Relaxed structures from a DFT study of interstitial H in amorphous In-Ga-Zn oxide (In:Ga:Zn = 2:2:1)

They can include metastable forms and reference structures, such as a clean host or a free molecule. Learned potentials proposed many of the starting structures, and made any amorphous part.

A periodic cell (Ga28HIn28O98Zn14, charge +1), relaxed in r2SCAN:
169
Lattice="13.0333 0 0 0 13.0333 0 0 0 13.0333" pbc="T T T"
O 0.564 0.305 0.135
O 11.253 2.52 0.138
O 1.754 6.353 0.248
In 7.136 2.663 0.347
O 8.099 11.352 0.283
Ga 4.544 0.135 0.442
O 10.484 5.516 0.472
O 5.391 9.777 0.513
In 11.73 12.299 0.453
O 2.171 3.464 0.709
Zn 3.386 10.334 0.701
O 6.397 0.795 0.826
Zn 12.785 9.378 1.15
In 8.543 5.89 1.367
Ga 6.755 10.81 1.415
O 3.344 1.134 1.56
Ga 3.06 6.295 1.568
O 11.884 7.692 1.653
O 4.191 4.851 1.804
In 5.664 8.058 1.794
O 10.644 0.355 1.942
Ga 11.392 2.081 1.921
O 7.574 3.964 1.915
O 3.62 7.977 1.887
O 12.835 11.126 1.87
Ga 3.448 3.02 1.984
O 5.319 11.914 1.974
In 1.458 0.237 2.086
O 7.419 9.225 2.214
O 0.175 2.059 2.285
O 2.598 11.292 2.28
O 6.64 6.352 2.433
O 5.293 2.637 2.745
Ga 5.849 4.657 2.679
O 12.658 5.084 2.764
In 6.296 0.576 2.944
Ga 0.213 6.952 2.926
O 1.025 8.837 2.851
O 10.437 3.188 3.055
O 1.968 6.258 3.087
O 9.637 6.259 3.067
O 8.004 11.664 3.125
Ga 9.396 12.886 3.248
Ga 10.941 4.987 3.318
Zn 10.639 7.901 3.348
Ga 1.061 10.693 3.289
O 8.194 1.245 3.367
Zn 8.502 3.092 3.444
Zn 0.629 3.572 3.65
O 2.679 3.268 3.714
Zn 2.821 8.401 3.688
O 4.857 9.319 3.722
O 10.028 9.617 3.825
Ga 8.219 9.916 3.75
In 4.113 11.266 3.79
O 0.783 12.509 3.948
O 12.22 7.397 4.433
H 11.516 2.596 4.479
Zn 4.441 2.699 4.549
O 5.204 4.697 4.484
O 5.224 12.839 4.548
In 2.915 5.258 4.681
O 10.488 12.592 4.746
O 2.309 10.354 4.791
Zn 12.411 0.201 4.95
O 12.31 2.28 4.963
O 7.976 3.931 5.104
Zn 10.986 10.602 5.133
O 10.893 4.897 5.198
O 3.469 7.262 5.231
In 5.638 8.148 5.197
O 7.376 9.447 5.31
O 0.813 4.807 5.421
Ga 6.527 4.857 5.794
O 6.737 6.654 6.047
Ga 9.474 4.258 6.104
In 12.341 6.206 6.081
O 5.068 2.148 6.195
O 12.643 10.245 6.193
In 5.822 0.255 6.522
Ga 1.465 10.569 6.452
O 3.148 4.535 6.612
O 7.838 0.717 6.748
Ga 11.962 2.375 6.835
O 11.86 0.506 6.945
O 9.834 10.85 6.856
In 9.777 12.95 6.852
O 4.251 12.026 7.078
O 10.225 2.891 7.176
O 10.108 8.217 7.176
O 5.084 8.442 7.186
In 8.28 9.361 7.185
Ga 1.394 4.579 7.253
In 2.932 7.571 7.267
O 1.392 12.171 7.368
O 8.816 5.211 7.506
O 1.054 6.506 7.549
O 5.969 4.603 7.568
O 2.517 9.568 7.623
In 4.118 3.129 7.738
O 0.136 3.255 7.828
In 11.43 9.734 7.862
O 11.485 5.907 7.998
In 4.681 10.25 8.047
Ga 2.908 12.924 8.058
O 2.696 1.682 8.204
Ga 9.67 6.732 8.187
In 6.101 6.785 8.159
O 6.863 10.504 8.284
Zn 12.881 12.659 8.481
Ga 7.764 1.184 8.603
O 7.947 7.714 8.664
O 5.997 0.676 8.752
O 4.053 6.631 8.794
O 9.383 0.407 8.914
In 9.759 3.959 9.031
O 2.085 4.34 9.055
O 7.915 2.929 9.241
Ga 6.504 4.063 9.286
O 11.726 11.293 9.258
O 12.175 8.614 9.427
In 12.796 6.669 9.483
In 1.182 2.521 9.624
O 4.92 3.256 9.627
O 3.49 12.36 9.768
Ga 2.965 5.713 9.894
O 9.7 5.925 9.922
O 0.386 0.68 9.958
O 4.584 9.728 10.03
Ga 7.305 10.454 10.067
Zn 10.187 12.174 10.1
O 6.484 5.704 10.188
O 9.13 10.562 10.34
Ga 5.189 12.973 10.261
O 1.675 6.958 10.424
O 10.669 3.07 10.63
Zn 2.908 10.355 10.623
In 8.342 7.104 10.922
In 12.442 10.026 10.919
O 1.192 10.997 10.87
O 6.559 11.922 10.93
O 7.199 8.917 11.217
O 2.296 1.921 11.387
In 1.82 12.903 11.388
In 4.114 2.855 11.471
O 3.375 4.883 11.482
O 12.152 6.247 11.472
O 0.414 3.761 11.68
In 5.133 8.735 11.739
O 5.01 0.998 11.765
Ga 10.207 1.716 11.812
O 10.699 13.025 11.771
O 8.4 1.636 12.142
In 11.454 4.386 12.063
Ga 5.967 5.548 12.059
Ga 1.654 7.792 12.084
O 2.989 9.041 12.227
In 9.232 9.952 12.345
Zn 7.54 12.919 12.327
Ga 1.794 4.71 12.448
O 9.748 7.978 12.365
O 0.036 8.572 12.416
O 5.708 3.79 12.475
O 7.729 5.869 12.526
O 11.248 10.473 12.617
O 3.4 11.982 12.625
O 5.108 6.962 12.776
Ga 11.344 7.15 12.923
Zn 0.768 2.254 13.004

A periodic cell (Ga28HIn28O98Zn14, charge +1), relaxed in HSE06:
169
Lattice="13.0333 0 0 0 13.0333 0 0 0 13.0333" pbc="T T T"
Zn 0.729 2.289 0.038
O 0.557 0.324 0.144
O 11.206 2.552 0.161
O 1.79 6.351 0.24
In 7.095 2.632 0.336
O 8.095 11.308 0.293
Ga 4.53 0.134 0.43
O 10.479 5.537 0.436
O 5.408 9.744 0.518
In 11.737 12.298 0.451
O 2.194 3.46 0.711
Zn 3.428 10.339 0.729
O 6.37 0.773 0.827
Zn 12.825 9.361 1.146
In 8.556 5.827 1.35
Ga 6.756 10.78 1.438
O 3.331 1.118 1.556
Ga 3.063 6.264 1.584
O 11.898 7.687 1.636
In 5.699 7.996 1.742
O 4.203 4.826 1.796
O 12.848 11.116 1.849
O 10.651 0.342 1.948
Ga 11.369 2.079 1.926
O 7.571 3.916 1.896
O 3.685 7.909 1.932
Ga 3.453 3.006 1.99
O 5.319 11.889 1.978
In 1.453 0.237 2.082
O 0.161 2.068 2.259
O 7.376 9.201 2.264
O 2.607 11.302 2.284
O 6.667 6.304 2.382
O 5.286 2.607 2.744
Ga 5.853 4.633 2.666
O 12.648 5.082 2.767
O 1.048 8.834 2.845
In 6.281 0.553 2.94
Ga 0.215 6.946 2.921
O 9.646 6.236 3.039
O 10.436 3.177 3.082
O 1.961 6.236 3.087
O 8.014 11.632 3.12
Ga 9.39 12.865 3.243
O 8.178 1.214 3.349
Ga 10.943 4.979 3.34
Zn 10.642 7.883 3.329
Ga 1.068 10.698 3.277
Zn 8.492 3.061 3.451
Zn 0.632 3.579 3.638
O 2.68 3.275 3.712
Zn 2.845 8.4 3.694
O 4.803 9.335 3.782
O 10.011 9.582 3.847
Ga 8.21 9.896 3.774
In 4.099 11.271 3.807
O 0.759 12.522 3.915
O 12.226 7.387 4.424
H 11.508 2.604 4.468
O 5.218 4.681 4.468
Zn 4.441 2.705 4.551
O 5.23 12.821 4.552
In 2.905 5.258 4.691
O 10.475 12.577 4.744
O 2.276 10.39 4.791
Zn 12.389 0.212 4.93
O 12.295 2.287 4.958
O 7.991 3.942 5.102
O 10.897 4.916 5.21
O 3.457 7.242 5.25
In 5.624 8.182 5.224
Zn 10.962 10.582 5.151
O 7.372 9.45 5.339
O 0.815 4.818 5.423
Ga 6.534 4.869 5.776
O 6.703 6.662 6.031
Ga 9.481 4.27 6.11
In 12.359 6.212 6.075
O 5.066 2.119 6.189
O 12.629 10.241 6.216
In 5.821 0.238 6.524
Ga 1.451 10.564 6.457
O 3.138 4.486 6.595
O 7.834 0.691 6.742
Ga 11.954 2.379 6.831
In 9.771 12.936 6.849
O 11.841 0.516 6.933
O 9.825 10.855 6.87
O 4.268 12.014 7.11
O 10.237 2.926 7.195
Ga 1.396 4.577 7.249
O 10.085 8.259 7.226
O 5.078 8.443 7.208
In 8.264 9.376 7.213
In 2.928 7.57 7.269
O 1.397 12.16 7.38
O 5.974 4.606 7.546
O 8.824 5.223 7.503
O 1.071 6.501 7.546
O 2.526 9.559 7.592
In 4.125 3.105 7.713
O 0.146 3.246 7.808
In 11.423 9.753 7.883
O 11.501 5.977 7.982
In 6.097 6.777 8.146
In 4.66 10.235 8.078
Ga 2.911 12.911 8.063
O 2.702 1.671 8.178
Ga 9.669 6.742 8.181
O 6.847 10.497 8.301
Zn 12.874 12.667 8.466
Ga 7.769 1.181 8.586
O 7.926 7.704 8.657
O 6.009 0.675 8.753
O 4.048 6.617 8.778
O 9.384 0.409 8.895
In 9.728 3.966 9.043
O 2.064 4.343 9.052
O 7.901 2.928 9.219
Ga 6.492 4.059 9.261
O 11.732 11.304 9.27
O 12.227 8.652 9.421
In 12.803 6.704 9.478
In 1.209 2.509 9.579
O 4.911 3.25 9.596
O 3.491 12.401 9.783
O 0.377 0.705 9.936
Ga 2.954 5.71 9.882
O 9.69 5.933 9.905
O 4.602 9.779 10.069
Ga 7.282 10.469 10.082
Zn 10.199 12.201 10.109
O 6.486 5.688 10.169
O 9.103 10.609 10.349
Ga 5.195 12.999 10.264
O 1.677 6.956 10.425
O 10.618 3.097 10.655
Zn 2.993 10.496 10.794
In 8.356 7.12 10.911
In 12.491 10.045 10.917
O 1.21 11.042 10.928
O 6.545 11.938 10.943
O 7.2 8.913 11.2
O 2.292 1.952 11.355
In 4.112 2.869 11.442
O 12.139 6.258 11.445
In 1.777 12.961 11.39
O 3.363 4.875 11.462
O 0.394 3.772 11.746
In 5.147 8.729 11.733
O 10.704 0.021 11.787
O 4.988 1.02 11.769
Ga 10.185 1.736 11.839
Ga 6.005 5.542 12.034
In 11.45 4.401 12.054
Ga 1.678 7.793 12.079
O 8.384 1.619 12.167
O 9.772 8.009 12.319
O 3.015 9.034 12.259
In 9.263 9.972 12.321
O 5.721 3.788 12.44
O 0.064 8.579 12.405
Zn 7.544 12.89 12.353
Ga 1.804 4.702 12.454
O 7.752 5.888 12.509
O 11.266 10.5 12.579
O 3.404 11.969 12.601
O 5.146 6.956 12.743
Ga 11.345 7.162 12.9

A periodic cell (Ga28HIn28O98Zn14, charge +1), relaxed in r2SCAN:
169
Lattice="13.0333 0 0 0 13.0333 0 0 0 13.0333" pbc="T T T"
O 0.561 0.29 0.114
Zn 0.779 2.267 0.056
O 11.152 2.513 0.158
In 7.1 2.628 0.319
O 1.79 6.363 0.296
O 8.133 11.334 0.295
Ga 4.534 0.069 0.444
In 11.713 12.298 0.449
O 2.476 3.338 0.524
O 5.446 9.745 0.532
O 10.48 5.553 0.587
O 6.403 0.755 0.828
Zn 3.434 10.248 0.774
Zn 12.851 9.375 1.116
In 8.514 5.827 1.287
Ga 6.795 10.802 1.437
O 3.369 1.052 1.611
Ga 3.14 6.344 1.573
O 11.891 7.7 1.66
O 12.848 11.115 1.842
Ga 11.389 2.099 1.949
O 7.547 3.948 1.886
O 4.218 4.88 1.868
O 3.669 8.034 1.911
In 5.721 8.063 1.856
O 10.669 0.359 1.976
Ga 3.504 2.973 2.009
O 5.329 11.878 1.983
In 1.464 0.191 2.059
O 0.21 2.09 2.145
O 7.465 9.218 2.252
O 2.618 11.247 2.288
O 6.734 6.345 2.474
Ga 5.872 4.651 2.705
O 5.302 2.619 2.761
O 12.716 5.075 2.76
O 1.038 8.824 2.812
In 6.287 0.557 2.945
O 10.338 3.301 2.872
Ga 0.273 6.925 2.917
O 2.031 6.292 3.087
O 9.642 6.339 3.096
O 8.001 11.665 3.129
Ga 11.031 4.929 3.336
Zn 10.831 8.087 3.311
Ga 1.063 10.677 3.283
Ga 9.4 12.889 3.263
O 8.182 1.232 3.39
Zn 8.491 3.068 3.421
O 2.686 3.245 3.709
Zn 2.832 8.402 3.719
Zn 0.576 3.439 3.806
O 4.897 9.328 3.76
Ga 8.226 9.935 3.794
In 4.114 11.261 3.812
H 9.039 6.299 3.857
O 10.039 9.665 3.88
O 0.784 12.483 3.914
O 12.276 7.398 4.416
O 5.221 4.679 4.5
Zn 4.43 2.681 4.579
O 5.218 12.841 4.562
In 2.921 5.238 4.668
Zn 12.42 0.325 4.841
O 2.299 10.312 4.789
O 10.489 12.604 4.75
O 12.462 2.265 4.897
O 8.005 4.016 5.038
O 10.824 5.032 5.172
O 3.49 7.248 5.244
In 5.64 8.16 5.25
Zn 11.001 10.682 5.185
O 7.396 9.437 5.344
O 0.816 4.856 5.423
Ga 6.528 4.838 5.822
Ga 9.497 4.216 6.094
In 12.352 6.24 6.096
O 6.745 6.64 6.053
O 5.098 2.152 6.217
O 12.64 10.187 6.21
In 5.826 0.243 6.543
Ga 1.453 10.536 6.455
O 3.145 4.508 6.602
Ga 12.03 2.392 6.665
O 7.84 0.721 6.768
O 11.857 0.519 6.923
O 9.835 10.886 6.896
In 9.802 13.007 6.862
O 10.276 2.882 7.131
O 4.261 11.995 7.08
Ga 1.391 4.583 7.247
O 10.08 8.221 7.177
O 5.086 8.433 7.231
In 8.275 9.403 7.236
In 2.922 7.553 7.267
O 1.389 12.133 7.365
O 8.817 5.178 7.484
O 5.959 4.589 7.59
O 1.048 6.503 7.575
O 2.524 9.547 7.615
In 4.113 3.116 7.76
O 0.11 3.284 7.796
In 11.412 9.721 7.88
O 11.47 5.918 7.985
Ga 2.905 12.885 8.039
O 2.68 1.646 8.114
In 4.639 10.231 8.107
Ga 9.64 6.717 8.162
In 6.086 6.764 8.175
O 6.83 10.515 8.304
Zn 12.837 12.652 8.407
Ga 7.766 1.182 8.624
O 7.93 7.7 8.669
O 5.996 0.686 8.768
O 4.028 6.628 8.803
O 9.397 0.44 8.939
In 9.786 3.935 9.01
O 2.091 4.3 9.048
O 7.916 2.937 9.236
Ga 6.474 4.028 9.318
O 11.73 11.28 9.268
In 1.17 2.446 9.49
In 12.743 6.65 9.509
O 12.143 8.599 9.452
O 4.891 3.217 9.671
O 3.492 12.38 9.768
O 0.313 0.652 9.909
Ga 2.931 5.695 9.881
O 9.684 5.915 9.894
O 4.669 9.789 10.116
Ga 7.237 10.46 10.097
Zn 10.181 12.163 10.091
O 6.434 5.694 10.181
O 9.081 10.572 10.322
Ga 5.179 13.018 10.283
O 1.62 6.902 10.445
O 10.666 3.097 10.652
In 8.333 7.092 10.893
In 12.482 10.033 10.909
Zn 3.062 10.518 10.872
O 1.237 10.974 10.921
O 6.539 11.951 10.959
O 7.208 8.899 11.234
O 2.226 1.917 11.266
In 1.737 12.925 11.352
In 4.019 2.863 11.545
O 3.392 4.937 11.479
O 12.068 6.224 11.489
O 4.933 1.002 11.806
Ga 10.18 1.714 11.794
In 5.156 8.677 11.776
O 10.662 13.015 11.78
O 0.395 3.804 11.908
Ga 5.931 5.516 12.044
O 8.364 1.629 12.095
Ga 1.664 7.772 12.078
In 11.424 4.37 12.154
O 3.021 8.984 12.262
In 9.241 9.943 12.311
Zn 7.573 12.895 12.339
O 9.713 7.956 12.392
O 0.034 8.534 12.409
O 5.673 3.771 12.486
Ga 1.842 4.725 12.5
O 7.724 5.8 12.454
O 11.258 10.462 12.594
O 3.402 11.892 12.607
O 5.14 6.925 12.855
Ga 11.332 7.176 12.924

A periodic cell (Ga28HIn28O98Zn14, charge +1), relaxed in HSE06:
169
Lattice="13.0333 0 0 0 13.0333 0 0 0 13.0333" pbc="T T T"
O 0.567 0.304 0.136
Zn 0.74 2.295 0.109
O 11.138 2.542 0.175
In 7.062 2.592 0.283
O 1.822 6.35 0.286
O 8.109 11.286 0.308
Ga 4.531 0.101 0.441
O 10.486 5.563 0.539
O 5.444 9.721 0.53
In 11.734 12.297 0.464
O 2.439 3.342 0.55
O 6.379 0.739 0.834
Zn 3.468 10.303 0.772
Zn 12.879 9.35 1.127
In 8.542 5.726 1.26
Ga 6.773 10.77 1.463
O 3.362 1.059 1.616
Ga 3.125 6.285 1.603
O 11.902 7.687 1.653
In 5.774 7.961 1.73
O 4.234 4.835 1.829
O 12.836 11.088 1.848
O 7.55 3.877 1.854
O 10.664 0.352 1.978
Ga 11.367 2.099 1.954
Ga 3.492 2.973 2.013
O 3.768 7.913 1.974
O 5.328 11.864 2
In 1.468 0.21 2.067
O 0.182 2.088 2.162
O 7.398 9.19 2.299
O 2.618 11.269 2.292
O 6.773 6.272 2.4
Ga 5.876 4.609 2.679
O 5.298 2.595 2.764
O 12.699 5.075 2.785
O 1.077 8.815 2.813
In 6.277 0.539 2.948
O 10.327 3.297 2.892
Ga 0.274 6.92 2.93
O 2.014 6.25 3.093
O 9.644 6.304 3.074
O 8.018 11.631 3.124
Zn 10.825 8.054 3.302
Ga 1.066 10.686 3.273
Ga 9.398 12.867 3.265
O 8.167 1.196 3.399
Zn 8.478 3.033 3.43
Ga 11.028 4.913 3.374
O 2.687 3.258 3.714
Zn 2.875 8.415 3.716
Zn 0.571 3.44 3.82
H 9.027 6.271 3.818
O 4.795 9.367 3.842
Ga 8.216 9.912 3.806
In 4.085 11.29 3.836
O 10.019 9.617 3.899
O 0.758 12.505 3.881
O 12.282 7.401 4.421
O 5.232 4.674 4.472
Zn 4.431 2.691 4.578
O 5.213 12.846 4.569
In 2.904 5.243 4.691
Zn 12.403 0.342 4.835
O 2.252 10.37 4.795
O 10.484 12.586 4.752
O 12.45 2.277 4.921
O 8.018 4.024 5.037
O 10.82 5.056 5.195
Zn 10.976 10.655 5.195
O 3.468 7.231 5.265
In 5.62 8.193 5.253
O 0.811 4.868 5.442
O 7.382 9.445 5.361
Ga 6.532 4.861 5.789
O 6.719 6.66 6.018
Ga 9.497 4.232 6.109
In 12.366 6.251 6.098
O 5.101 2.141 6.212
O 12.622 10.192 6.239
In 5.824 0.245 6.545
Ga 1.434 10.543 6.464
O 3.129 4.468 6.592
Ga 12.021 2.396 6.687
O 7.837 0.697 6.766
O 11.83 0.529 6.932
O 9.822 10.883 6.907
In 9.794 12.984 6.865
O 4.278 11.999 7.111
O 10.284 2.923 7.16
O 10.069 8.257 7.217
O 5.085 8.437 7.234
In 8.264 9.402 7.24
Ga 1.389 4.586 7.259
In 2.92 7.565 7.273
O 1.392 12.132 7.385
O 8.822 5.195 7.49
O 5.968 4.607 7.554
O 1.065 6.506 7.581
O 2.529 9.55 7.594
In 4.116 3.103 7.734
O 0.121 3.277 7.801
In 11.405 9.74 7.901
O 11.49 5.983 7.979
O 2.692 1.642 8.105
In 4.645 10.226 8.106
Ga 2.908 12.881 8.054
Ga 9.648 6.728 8.16
In 6.087 6.768 8.151
O 6.832 10.5 8.319
Zn 12.834 12.666 8.411
Ga 7.769 1.178 8.614
O 7.918 7.697 8.654
O 6.009 0.674 8.775
O 4.029 6.617 8.782
O 9.389 0.426 8.926
In 9.758 3.947 9.027
O 2.078 4.312 9.052
O 7.907 2.936 9.213
Ga 6.476 4.037 9.271
O 11.734 11.29 9.28
In 1.198 2.447 9.473
In 12.762 6.688 9.505
O 12.188 8.634 9.451
O 4.897 3.226 9.626
O 3.486 12.407 9.786
O 0.332 0.673 9.903
Ga 2.93 5.704 9.872
O 9.683 5.928 9.883
O 6.451 5.686 10.148
O 4.607 9.781 10.101
Ga 7.257 10.475 10.101
Zn 10.205 12.196 10.111
Ga 5.179 13.023 10.288
O 1.637 6.92 10.45
O 9.083 10.616 10.356
O 10.615 3.114 10.676
In 8.351 7.119 10.88
In 12.501 10.047 10.917
Zn 3.043 10.545 10.894
O 1.226 11.017 10.982
O 6.517 11.938 10.968
O 2.249 1.94 11.248
O 7.199 8.902 11.201
In 1.728 12.967 11.361
In 4.038 2.878 11.491
O 3.379 4.92 11.461
O 12.076 6.23 11.465
In 5.153 8.71 11.747
O 10.692 0.008 11.803
O 4.948 1.032 11.801
Ga 10.171 1.725 11.829
O 0.384 3.803 11.924
Ga 5.985 5.518 12.001
O 8.36 1.591 12.12
In 11.431 4.381 12.129
Ga 1.685 7.773 12.09
O 9.747 7.99 12.341
O 3.028 8.997 12.294
In 9.272 9.964 12.315
O 5.696 3.778 12.434
O 7.76 5.818 12.429
O 0.051 8.535 12.408
Zn 7.562 12.856 12.358
Ga 1.846 4.709 12.492
O 11.274 10.488 12.579
O 3.417 11.928 12.606
O 5.202 6.944 12.781
Ga 11.342 7.185 12.9

A periodic cell (Ga28HIn28O98Zn14, charge +1), relaxed in r2SCAN:
169
Lattice="13.0333 0 0 0 13.0333 0 0 0 13.0333" pbc="T T T"
O 0.564 0.386 0.055
O 11.252 2.527 0.218
O 1.722 6.401 0.257
O 8.107 11.367 0.298
O 5.369 9.68 0.407
In 11.709 12.443 0.404
Ga 4.499 0.037 0.479
O 2.524 3.406 0.533
In 6.937 2.619 0.637
O 10.484 5.608 0.562
Zn 3.337 10.17 0.759
O 6.324 0.671 0.915
Zn 12.698 9.564 1.074
Ga 6.699 10.684 1.231
In 8.512 5.934 1.402
O 3.314 1.015 1.603
Ga 2.933 6.52 1.633
O 11.789 7.882 1.656
In 5.577 8.085 1.831
O 3.485 8.238 1.841
O 12.95 11.325 1.772
In 1.408 0.134 2.021
O 10.759 0.411 2.03
Ga 11.472 2.158 2.027
Ga 3.458 2.894 2.006
O 7.548 4.072 1.997
O 5.333 11.726 1.988
O 7.399 9.253 2.212
O 0.29 2.093 2.253
O 3.969 5.147 2.279
O 2.627 11.26 2.314
O 5.276 2.808 2.53
O 6.59 6.442 2.498
Ga 5.793 4.759 2.725
O 12.574 5.327 2.73
O 0.931 8.994 2.814
O 10.377 3.319 2.921
Ga 0.118 7.287 2.935
In 6.519 0.199 2.981
O 9.571 6.317 3.126
O 1.822 6.51 3.149
O 8.097 11.737 3.249
O 8.245 1.282 3.258
Ga 1.068 10.755 3.325
Ga 9.51 12.953 3.312
Ga 10.854 5.027 3.361
Zn 10.534 7.946 3.398
Zn 8.504 3.127 3.459
H 0.131 5.045 3.458
O 4.889 9.256 3.747
Ga 8.196 9.951 3.747
O 2.767 3.092 3.756
Zn 2.793 8.446 3.77
O 10.012 9.688 3.817
In 4.125 11.205 3.811
O 0.827 12.502 3.991
Zn 0.847 2.908 4.107
Zn 4.641 2.646 4.494
In 2.978 5.216 4.479
O 12.148 7.5 4.485
O 5.332 4.591 4.55
O 5.261 12.781 4.552
O 2.314 10.272 4.812
O 10.524 12.58 4.814
Zn 12.442 0.175 5.01
O 12.442 2.118 5.009
O 8.062 3.852 5.178
O 0.833 4.752 5.231
O 10.926 4.941 5.214
O 3.559 7.183 5.162
In 5.712 8.057 5.181
Zn 10.968 10.595 5.182
O 7.391 9.421 5.309
Ga 6.625 4.788 5.867
Ga 9.567 4.207 6.149
In 12.389 6.223 6.065
O 6.803 6.593 6.086
O 5.123 2.109 6.196
O 12.63 10.209 6.233
O 3.176 4.498 6.457
Ga 1.454 10.491 6.483
In 5.822 0.205 6.553
O 7.838 0.691 6.751
Ga 12.014 2.333 6.771
O 9.817 10.85 6.895
In 9.789 12.953 6.898
O 11.844 0.466 7.03
Ga 1.444 4.551 7.114
O 4.257 11.957 7.075
O 10.302 2.885 7.242
In 2.975 7.486 7.176
O 10.066 8.228 7.202
O 5.117 8.391 7.162
In 8.248 9.375 7.218
O 1.091 6.441 7.426
O 1.399 12.083 7.408
O 8.832 5.167 7.518
O 5.965 4.566 7.621
O 2.54 9.467 7.589
In 4.128 3.141 7.706
O 0.171 3.294 7.755
In 11.392 9.73 7.9
O 2.71 1.632 8.038
O 11.49 5.947 7.968
Ga 2.923 12.868 8.036
In 4.652 10.17 8.057
In 6.106 6.742 8.175
Ga 9.642 6.718 8.17
O 6.83 10.506 8.299
Zn 12.866 12.607 8.481
Ga 7.749 1.185 8.6
O 7.924 7.688 8.683
O 5.991 0.664 8.76
O 4.047 6.653 8.799
O 9.366 0.438 8.938
O 2.219 4.271 8.919
In 9.744 3.941 9.084
O 7.897 2.915 9.272
O 11.681 11.294 9.313
In 1.259 2.455 9.435
Ga 6.456 4.01 9.361
O 12.215 8.63 9.432
In 12.687 6.649 9.52
O 4.888 3.16 9.661
Ga 2.933 5.685 9.831
O 3.487 12.434 9.789
O 0.35 0.7 9.905
O 9.709 5.948 9.915
O 4.679 9.836 10.085
Ga 7.209 10.473 10.108
Zn 10.144 12.212 10.127
O 6.451 5.662 10.241
Ga 5.185 0.008 10.3
O 9.059 10.602 10.338
O 1.583 6.852 10.392
O 10.58 3.143 10.764
Zn 3.056 10.538 10.841
In 8.351 7.135 10.918
In 12.491 10.063 10.909
O 1.233 11.029 10.851
O 6.554 11.989 10.978
O 7.157 8.9 11.211
O 2.254 1.969 11.264
In 1.777 12.959 11.337
O 3.392 4.939 11.431
O 12.093 6.271 11.512
In 4.067 2.885 11.564
In 5.092 8.587 11.672
O 10.521 0.061 11.826
O 4.924 0.998 11.848
O 0.42 3.858 11.9
Ga 10.079 1.811 11.955
Ga 1.594 7.779 12.006
Ga 5.967 5.536 12.111
O 2.973 8.965 12.147
In 11.453 4.411 12.196
O 9.762 8.049 12.317
In 9.277 10.02 12.32
O 8.291 1.739 12.357
O 0.016 8.601 12.41
Zn 7.544 12.977 12.37
Ga 1.877 4.769 12.479
O 5.649 3.814 12.616
O 7.702 5.986 12.566
O 11.293 10.556 12.629
O 3.368 11.867 12.631
O 5.029 6.901 12.857
Ga 11.319 7.222 12.941
Zn 0.838 2.304 13.006
